Relaxed structures: amorphous Ta75Ga19Al6 oxide

A learned potential made each cell by melting and quenching, and DFT then relaxed it at 0 K.

A cell of the glass, with its volume free (Al2Ga6O72Ta24), relaxed in r2SCAN+rVV10:
104
Lattice="11.3982 0 0 0 11.3982 0 0 0 11.3982" pbc="T T T"
O 0.441 2.766 0.453
Ta 11.337 7.713 0.48
O 7.154 8.671 0.623
O 10.381 9.475 0.635
O 2.659 4.787 0.788
O 11.34 5.737 0.755
O 9.672 0.603 0.889
Ta 8.911 2.328 0.905
Ta 5.564 9.595 1.144
O 0.799 0.447 1.288
Ta 3.554 6.587 1.289
O 7.327 1.873 1.751
O 4.649 2.871 1.757
O 1.927 7.374 1.762
O 4.648 8.021 2.094
O 5 11.241 2.104
Ta 10.469 10.749 2.212
O 9.961 3.058 2.25
Ga 3.096 3.776 2.381
O 9.034 5.706 2.406
O 10.879 7.522 2.409
Ta 5.65 1.563 2.512
Ta 0.475 2.179 2.553
O 0.879 4.156 2.612
O 4.229 5.474 2.622
O 2.3 2.056 2.739
O 0.605 9.741 2.723
Ta 10.939 5.518 2.801
O 9.013 10.024 3.067
O 10.828 0.809 3.413
O 6.252 9.36 3.354
O 6.609 4.744 3.664
Ta 1.06 8.176 3.722
Ta 8.149 5.654 4.089
O 0.702 6.314 4.119
O 2.9 8.515 4.066
Al 7.857 9.22 4.082
O 3.462 3.877 4.246
O 8.003 7.487 4.24
Ta 4.77 8.374 4.238
O 6.006 1.9 4.271
Al 4.934 4.94 4.345
O 9.969 4.751 4.431
O 0.527 2.724 4.672
O 5.027 6.668 4.806
Ga 2.352 2.908 5.346
O 0.417 8.797 5.326
O 8.482 2.766 5.446
Ta 10.365 3.188 5.706
O 8.003 9.85 5.713
O 4.961 9.288 5.838
O 2.97 1.268 5.935
O 5.462 4.071 5.915
Ta 6.647 2.682 6.057
O 7.923 5.494 6.098
O 5.735 1.107 6.654
O 2.01 4.051 6.707
O 10.578 1.656 6.917
O 10.828 4.376 6.98
Ga 0.256 8.64 7.142
Ta 4.036 0.811 7.401
O 0.231 6.859 7.493
Ta 8.456 9.841 7.498
O 10.302 9.826 7.536
O 5.674 7.148 7.638
Ga 5.077 9.056 7.649
Ta 7.471 6.295 7.708
Ta 1.102 5.239 7.816
O 8.281 7.958 7.847
O 8.324 0.403 7.934
O 7.154 3.013 7.891
O 2.85 6.16 8.079
O 3.768 10.488 8.073
O 1.553 9.22 8.278
O 6.501 10.059 8.31
O 3.275 2.134 8.482
Ta 9.85 1.423 8.624
O 9.57 3.166 8.936
O 6.238 5.274 8.994
O 8.589 5.449 8.956
Ta 4.448 6.21 9.044
O 4.103 8.225 9.047
O 5.354 1.049 9.244
Ta 7.702 3.826 9.568
O 3.915 4.389 9.579
O 0.934 4.622 9.561
Ta 7.002 0.076 9.698
O 11.341 0.998 9.723
Ta 2.648 9.303 9.733
O 8.514 10.103 9.77
Ta 4.353 2.667 10.031
O 8.233 1.527 10.213
O 2.254 11.052 10.338
O 6.105 3.188 10.559
O 9.871 7.446 10.766
O 1.443 8.222 10.768
O 4.286 6.588 10.934
Ta 1.316 1.109 11.043
Ga 8.744 8.898 11.119
O 2.957 2.109 11.191
O 8.631 3.883 11.272
O 4.187 9.445 11.326
Ga 1.033 4.462 11.362
O 6.444 11.034 11.372

A cell of the glass, with its volume free (Al2Ga6O72Ta24), relaxed in r2SCAN+rVV10:
104
Lattice="11.1149 0 0 0 11.1149 0 0 0 11.1149" pbc="T T T"
O 9.289 6.469 0.113
O 5.454 2.293 0.159
Ga 2.947 10.976 0.229
O 11.11 4.211 0.321
O 1.488 1.039 0.441
Ta 1.505 3.048 0.351
O 3.159 3.92 0.352
O 2.503 9.192 0.458
O 5.98 5.189 0.623
Ta 6.315 0.876 1.176
O 4.505 0.039 1.289
Ga 9.005 3.064 1.299
Ta 10.734 5.882 1.287
O 10.413 1.895 1.444
O 7.549 10.447 1.391
Ta 7.278 6.153 1.645
O 1.683 5.844 1.695
O 8.744 4.839 1.82
O 5.693 7.564 1.752
O 8.262 7.788 1.927
O 7.576 2.085 1.992
O 10.43 10.103 1.996
Ta 0.384 0.51 2.131
O 1.706 3.044 2.274
O 2.228 11.029 2.479
O 10.821 7.292 2.581
Ta 8.622 9.514 2.649
O 10.966 4.657 3.062
Ta 2.052 4.772 3.126
Ta 3.978 0.174 3.243
O 5.92 0.628 3.212
O 3.887 4.829 3.423
O 6.66 5.93 3.423
Ta 5.553 7.981 3.534
O 3.708 2.04 3.552
O 4.328 9.383 3.571
O 8.656 0.132 3.715
Ga 7.389 1.736 3.906
O 7.087 8.953 3.895
O 0.183 0.886 3.961
O 9.191 2.737 4.114
O 6.405 3.268 4.134
Ta 0.382 7.81 4.292
O 9.639 8.777 4.338
O 1.721 9.049 4.394
O 1.41 6.158 4.538
O 1.537 3.442 4.748
Ta 10.646 3.751 4.727
Ta 5.47 4.706 4.682
O 4.706 6.792 4.865
O 3.31 0.249 5.126
Ta 9.76 0.861 5.202
Ta 2.985 2.31 5.325
Al 2.63 9.842 5.741
O 7.889 1.339 5.797
O 4.228 3.563 5.81
O 10.265 5.11 5.849
O 10.74 2.242 6.14
O 10.9 7.586 6.078
O 6.28 5.172 6.273
Ta 8.918 8.69 6.254
O 10.098 10.53 6.25
O 8.073 7.079 6.417
Al 4.082 7.253 6.444
O 4.07 9.025 6.364
O 7.414 9.764 6.634
Ta 0.777 5.948 6.941
O 2.289 1.709 6.962
O 2.556 6.64 7.021
O 1.599 9.843 7.026
Ga 7.121 0.437 7.23
O 1.162 4.186 7.303
O 5.527 7.44 7.498
O 5.348 0.055 7.84
Ta 7.097 6.031 7.871
Ta 0.788 2.282 8.041
O 9.721 8.849 8.011
Ga 0.156 10.015 7.985
O 6.578 2.158 8.203
O 7.986 4.385 8.163
Ta 5.097 9.245 8.178
O 11.044 6.413 8.505
O 0.238 0.605 8.611
O 8.479 0.564 8.607
O 10.165 2.975 8.558
Ta 8.393 2.688 8.906
O 8.317 6.946 9.006
O 4.373 3.364 9.231
O 5.74 5.583 9.159
O 3.583 8.783 9.165
O 6.539 9.162 9.323
O 0.712 8.801 9.387
Ta 5.134 1.642 9.452
O 1.67 2.819 9.583
O 3.679 0.51 9.804
Ta 9.975 7.64 9.752
Ga 7.942 10.283 9.82
O 3.298 6.333 10.317
Ta 2.172 7.956 10.272
O 6.61 0.407 10.414
Ta 4.541 4.891 10.444
O 9.261 9.236 10.515
O 8.328 2.942 10.696
O 0.488 7.047 11.004

A cell of the glass, with its volume free (Al2Ga6O72Ta24), relaxed in r2SCAN+rVV10:
104
Lattice="11.422 0 0 0 11.422 0 0 0 11.422" pbc="T T T"
O 1.141 1.91 0.019
O 10.507 7.149 0.042
O 6.948 5.461 0.167
Ta 8.904 6.085 0.258
O 1.719 8.453 0.391
Ta 7.422 9.207 0.388
Ta 0.351 0.339 0.819
O 5.581 8.173 0.774
Ta 3.625 8.521 0.895
Ga 6.204 2.972 1.105
O 1.54 5.531 1.122
O 8.265 7.639 1.224
Ta 0.056 8.287 1.171
O 9.394 4.746 1.406
O 10.9 10.005 1.519
O 7.812 2.09 1.586
Ga 9.548 2.838 1.578
O 1.909 11.115 1.573
O 5.359 1.388 1.777
O 7.077 10.397 1.833
O 10.672 1.327 2.074
O 5.707 4.23 2.317
O 3.059 7.197 2.319
Ta 6.812 0.685 2.643
O 3.9 9.429 2.551
O 0.308 7.47 2.792
Ta 1.564 5.867 2.962
O 3.017 4.585 3.285
Ga 2.046 10.908 3.371
O 8.81 11.371 3.367
O 9.619 2.883 3.598
O 0.188 4.872 3.724
Ta 4.765 4.679 3.836
O 3.242 0.747 3.909
O 4.94 6.536 4.038
Ta 3.606 8.052 4.047
O 0.39 0.119 4.082
Ta 10.265 1.072 4.236
O 6.924 2.075 4.159
O 7.317 8.405 4.17
O 6.383 11.026 4.25
Ga 10.009 4.483 4.45
O 8.663 5.77 4.351
O 2.151 9.44 4.471
O 2.269 6.811 4.681
Ta 7.976 10.178 4.669
O 4.407 3.058 4.948
O 4.666 8.929 5.339
Ta 8.046 7.143 5.371
O 9.362 8.663 5.426
O 6.191 4.621 5.487
Ta 3.359 1.323 5.629
O 9.086 0.035 5.753
O 10.783 2.004 5.795
Ta 6.233 2.62 5.765
O 1.93 2.438 6.046
Al 2.003 9.726 6.23
O 5.202 1.137 6.308
O 10.236 4.473 6.295
O 6.467 7.151 6.613
O 0.286 9.764 6.565
O 7.245 10.012 6.592
O 2.803 11.227 6.562
O 3.922 5.834 6.78
Ga 5.671 8.952 6.798
O 7.708 2.124 6.901
Ta 0.374 3.137 6.995
O 9.095 6.849 7.036
O 1.361 4.739 7.078
O 2.564 8.307 7.055
Ta 10.516 8.479 7.077
Ta 5.635 5.422 7.298
Ta 2.129 6.51 7.404
O 0.214 7.042 7.365
Ta 7.883 0.34 7.491
O 7.555 4.718 7.702
O 5.184 3.496 7.779
Ta 9.297 5.094 7.995
O 4.964 9.347 8.395
O 0.903 2.149 8.535
O 10.326 3.537 8.514
O 6.389 0.265 8.56
O 9.221 0.297 8.72
O 9.98 9.113 8.7
O 5.446 5.95 9.093
O 2.33 6.435 9.193
Ta 4.604 2.868 9.525
O 4.03 1.086 9.551
Ta 4.913 10.732 9.643
O 9.139 5.667 9.796
Al 9.927 10.501 9.767
Ta 0.097 2.894 10.169
O 7.083 7.903 10.229
O 3.381 3.978 10.261
O 0.689 4.584 10.33
O 11.344 11.125 10.521
O 5.99 2.962 10.724
Ga 2.299 5.492 10.832
Ta 5.79 6.689 10.823
O 6.282 10.485 10.812
O 3.758 9.831 10.885
O 8.909 9.951 11.052
O 9.955 2.623 11.178
O 3.868 6.69 11.302

A cell of the glass, with its volume free (Al2Ga6O72Ta24), relaxed in r2SCAN+rVV10:
104
Lattice="11.5351 0 0 0 11.5351 0 0 0 11.5351" pbc="T T T"
O 7.644 11.533 0.148
Ta 2.769 4.307 0.311
Ta 10.901 7.924 0.384
O 11.359 9.771 0.54
O 10.76 0.89 0.613
O 3.702 2.763 0.626
Ga 5.346 1.971 0.783
O 3.903 5.706 0.853
O 5.649 7.397 1.243
O 1.327 4.337 1.445
O 6.502 3.267 1.543
O 9.435 8.167 1.71
Ta 8.237 3.766 1.823
Ta 7.655 7.736 1.842
O 7.065 9.534 1.892
O 0.019 6.91 1.989
Ta 7.363 11.428 1.999
O 10.238 3.388 2.128
O 2.812 7.964 2.111
O 8.466 1.594 2.249
O 5.815 0.757 2.256
O 7.939 5.674 2.285
Ta 10.397 1.247 2.391
Ta 4.182 6.785 2.556
Ga 0.367 3.753 2.832
O 10.422 11.051 3.032
O 0.558 1.834 3.136
Ta 1.273 7.412 3.254
O 5.524 5.558 3.411
O 2.731 5.91 3.535
O 1.019 9.194 3.627
O 8.261 3.915 3.846
O 7.268 7.63 3.776
O 4.733 8.099 4.002
O 7.987 10.942 3.991
Ta 7.162 5.559 4.304
Al 11.343 10.203 4.29
O 9.865 1.963 4.628
O 0.811 3.881 4.593
O 0.645 6.566 4.826
O 8.961 6.246 5.148
O 0.352 0.015 5.231
Ta 0.441 1.85 5.25
Ta 6.043 8.315 5.299
O 10.505 9.061 5.332
Ta 8.247 2.746 5.41
Ta 2.094 5.211 5.537
O 7.047 1.298 5.637
O 6.64 4.08 5.567
O 3.768 4.437 5.614
O 2.223 1.914 5.813
O 6.337 6.563 5.843
Ta 7.766 11.082 5.794
O 7.963 8.904 6.037
O 6.015 10.33 5.971
O 2.887 6.927 6.137
Ta 9.465 7.748 6.082
O 3.737 11.282 6.477
Al 5.188 4.196 6.778
O 11.326 2.141 6.999
O 9.01 3.158 6.985
O 5.084 8.391 7.029
O 9.061 0.275 7.066
O 4.603 2.551 7.23
O 1.378 4.695 7.175
Ta 3.214 1.432 7.386
Ta 4.732 10.307 7.712
Ta 3.662 7.112 7.808
O 4.554 5.513 7.86
O 9.517 7.433 7.934
O 6.474 3.872 8.094
Ta 9.89 1.675 8.199
O 3.373 9.166 8.434
O 1.981 2.095 8.606
Ga 1.179 3.726 8.709
O 2.001 7.081 8.719
O 6.272 10.891 8.744
O 3.783 0.149 8.897
O 8.484 2.229 9.315
O 10.965 3.37 9.312
O 10.702 0.438 9.377
O 8.567 5.173 9.364
O 6.832 7.448 9.38
Ta 7.187 3.678 9.694
Ta 8.709 7.134 9.696
O 0.944 9.854 9.685
O 4.174 7.304 10.033
Ta 2.225 8.506 10.056
O 2.087 4.462 10.15
Ga 6.442 0.332 10.298
Ga 10.039 4.481 10.401
O 6.229 2.217 10.543
O 9.656 8.569 10.473
O 5.994 4.949 10.665
Ga 3.374 11.373 10.711
Ta 0.143 11.222 10.847
O 10.27 6.252 10.883
Ta 5.735 6.76 10.883
O 3.304 9.597 11.125
O 1.74 0.53 11.157
O 1.136 7.552 11.277
O 4.947 0.302 11.436
O 8.689 3.82 11.507
O 7.708 7.044 11.533

A cell of the glass, with its volume free (AlGa6O68Ta23), relaxed in r2SCAN+rVV10:
98
Lattice="10.9021 0 0 0 10.9021 0 0 0 10.9021" pbc="T T T"
O 5.353 2.418 0.027
O 10.372 0.097 0.297
O 7.593 1.02 0.444
Ta 5.677 0.491 0.624
Ta 1.175 3.517 0.683
O 2.889 2.619 0.813
O 2.731 8.266 0.839
Ta 4.124 4.085 0.903
Ta 8.662 10.486 0.952
O 3.994 10.645 1.138
O 4.063 5.969 1.447
Ta 10.014 7.069 1.442
O 6.697 9.868 1.607
O 0.895 6.705 1.848
O 9.346 8.711 1.814
O 0.206 2.478 1.886
O 6.99 3.807 2.202
Ta 2.943 9.525 2.195
O 8.906 5.88 2.288
O 5.573 1.331 2.449
O 2.051 4.458 2.431
O 1.422 10.533 2.378
O 9.162 0.253 2.678
O 4.425 3.627 2.793
Ga 7.265 5.496 2.917
Ga 0.775 1.208 3.049
O 6.145 6.999 3.122
Ga 6.142 8.894 3.082
Ta 6.178 2.701 3.489
Ta 1.677 6.232 3.525
O 2.58 7.956 3.521
O 4.437 9.539 3.513
O 2.21 2.018 3.935
O 7.531 1.581 4.23
Ta 3.026 3.611 4.245
O 3.519 5.667 4.177
Ta 8.684 0.052 4.481
O 6.455 4.851 4.512
O 0.225 7.048 4.471
O 7.264 9.605 4.468
O 10.741 0.672 4.565
O 1.166 4.597 4.609
Al 5.21 6.2 4.583
O 4.875 2.921 5.095
Ga 3.474 8.621 5.106
O 9.873 9.299 5.098
O 2.235 10.01 5.217
O 5.233 7.875 5.335
O 8.073 7.239 5.486
O 10.004 5.378 5.885
Ta 0.549 10.29 5.873
Ta 9.88 7.329 6.021
O 8.857 0.638 6.299
O 7.685 3.179 6.309
O 2.686 3.931 6.265
O 4.873 5.487 6.299
O 2.742 7.231 6.25
Ta 6.813 8.626 6.322
O 10.759 2.503 6.431
Ta 0.471 4.249 6.438
Ta 5.97 3.883 6.577
O 0.547 8.522 6.838
O 6.064 10.247 6.831
Ta 3.096 5.704 7.204
O 8.543 8.87 7.323
Ta 9.017 2.182 7.409
O 0.967 0.064 7.584
O 1.306 5.273 7.82
O 3.469 9.305 7.773
O 5.174 2.942 7.993
O 9.799 6.723 7.967
O 6.054 7.927 7.957
O 9.78 3.985 8.139
O 6.656 4.912 8.151
Ga 5.151 9.64 8.392
Ta 1.74 8.992 8.476
O 9.763 1.054 8.724
O 7.546 2.124 8.684
O 4.034 6.034 8.766
Ta 9.062 8.32 9.076
Ga 6.025 6.446 9.209
O 10.68 9.283 9.187
O 1.991 7.44 9.421
Ta 6.412 3.325 9.547
Ta 9.375 5.249 9.512
Ta 0.417 0.543 9.634
O 7.875 6.703 9.607
O 1.992 10.32 9.825
O 5.519 10.663 9.811
O 0.95 2.274 10.079
O 8.05 4.163 10.248
O 8.174 9.417 10.277
O 5.062 7.637 10.367
O 5.431 4.839 10.487
O 10.036 7.068 10.48
O 2.616 4.876 10.72
Ta 3.439 6.809 10.723
O 10.675 4.685 10.827

A cell of the glass, with its volume free (Al2Ga6O67Ta22), relaxed in r2SCAN+rVV10:
97
Lattice="11.0574 0 0 0 11.0574 0 0 0 11.0574" pbc="T T T"
O 10.684 6.339 0.099
Ta 6.081 1.588 0.193
O 7.934 1.671 0.342
O 10.668 1.42 0.612
O 1.733 7.847 0.593
O 1.38 3.921 0.668
O 5.923 6.117 0.723
O 3.895 4.529 0.966
O 10.009 8.616 0.98
O 5.998 10.921 1.406
O 4.745 2.185 1.51
O 2.225 1.529 1.631
O 8.427 6.623 1.611
O 5.255 8.56 1.604
Ta 2.866 3.225 1.89
Ta 0.337 7.342 1.953
Ga 0.527 1.098 2.127
Ta 6.622 7.124 2.119
O 8.47 3.759 2.436
O 7.615 8.985 2.512
O 0.274 10.409 2.457
O 8.902 0.579 2.643
O 10.675 5.681 2.555
Ta 9.543 9.821 2.584
Ga 5.073 1.547 3.236
Ta 5.788 9.785 3.218
Ta 8.877 5.474 3.335
O 1.666 7.356 3.327
O 10.309 8.146 3.341
O 10.869 2.275 3.387
O 1.905 4.039 3.424
O 6.898 5.803 3.4
O 6.781 1.981 3.481
O 4.358 10.946 3.498
Ta 8.622 2.239 3.558
O 3.751 2.693 3.741
O 5.507 7.985 3.894
O 9.41 9.912 4.535
O 9.535 3.986 4.604
O 3.585 6.012 4.636
Ta 0.387 3.648 4.72
O 6.623 10.38 4.748
O 8.976 6.643 4.798
Ta 3.618 4.165 5.005
O 5.495 4.054 5.067
O 0.542 5.549 5.08
Al 9.691 8.215 5.208
Ta 1.649 7.072 5.263
Al 4.72 7.274 5.274
O 8.502 1.56 5.421
Ga 8.15 10.694 5.643
O 0.318 8.178 5.821
O 3.348 8.309 5.781
O 0.075 2.222 6.046
O 1.979 3.752 6.03
O 5.833 6.53 6.388
O 1.963 10.958 6.421
O 8.684 8.862 6.61
O 7.749 4.001 6.707
Ta 6.067 4.729 6.835
O 4.07 4.261 6.968
O 2.229 6.259 7.011
Ga 7.76 2.111 7.111
Ga 2.945 9.58 7.086
O 5.815 2.193 7.238
Ta 0.872 1.14 7.323
O 7.959 0.145 7.439
O 10.781 10.563 7.488
O 4.331 10.656 7.764
O 2.598 2.007 7.899
Ta 2.343 4.686 8.005
Ta 4.383 1.394 8.158
Ta 9.259 9.858 8.179
O 2.165 8.731 8.537
O 0.66 4.031 8.605
O 6.124 4.845 8.797
O 8.267 2.526 8.865
O 11.039 1.541 8.95
O 9.628 8.258 9.204
O 3.528 4.223 9.427
O 1.722 6.03 9.574
Ga 7.818 4.119 9.717
O 4.256 6.703 9.828
O 9.128 10.861 9.813
O 4.594 1.781 9.944
O 8.337 5.867 9.888
O 6.273 0.012 10.024
Ta 2.696 7.765 10.026
Ta 9.569 1.608 10.247
Ta 0.347 4.698 10.42
O 4.057 9.216 10.381
O 9.764 3.73 10.49
Ta 4.947 5.013 10.483
Ta 8.977 7.372 10.726
O 7.258 8.368 10.781
O 6.355 3.563 10.857
Ta 5.768 9.539 11.008
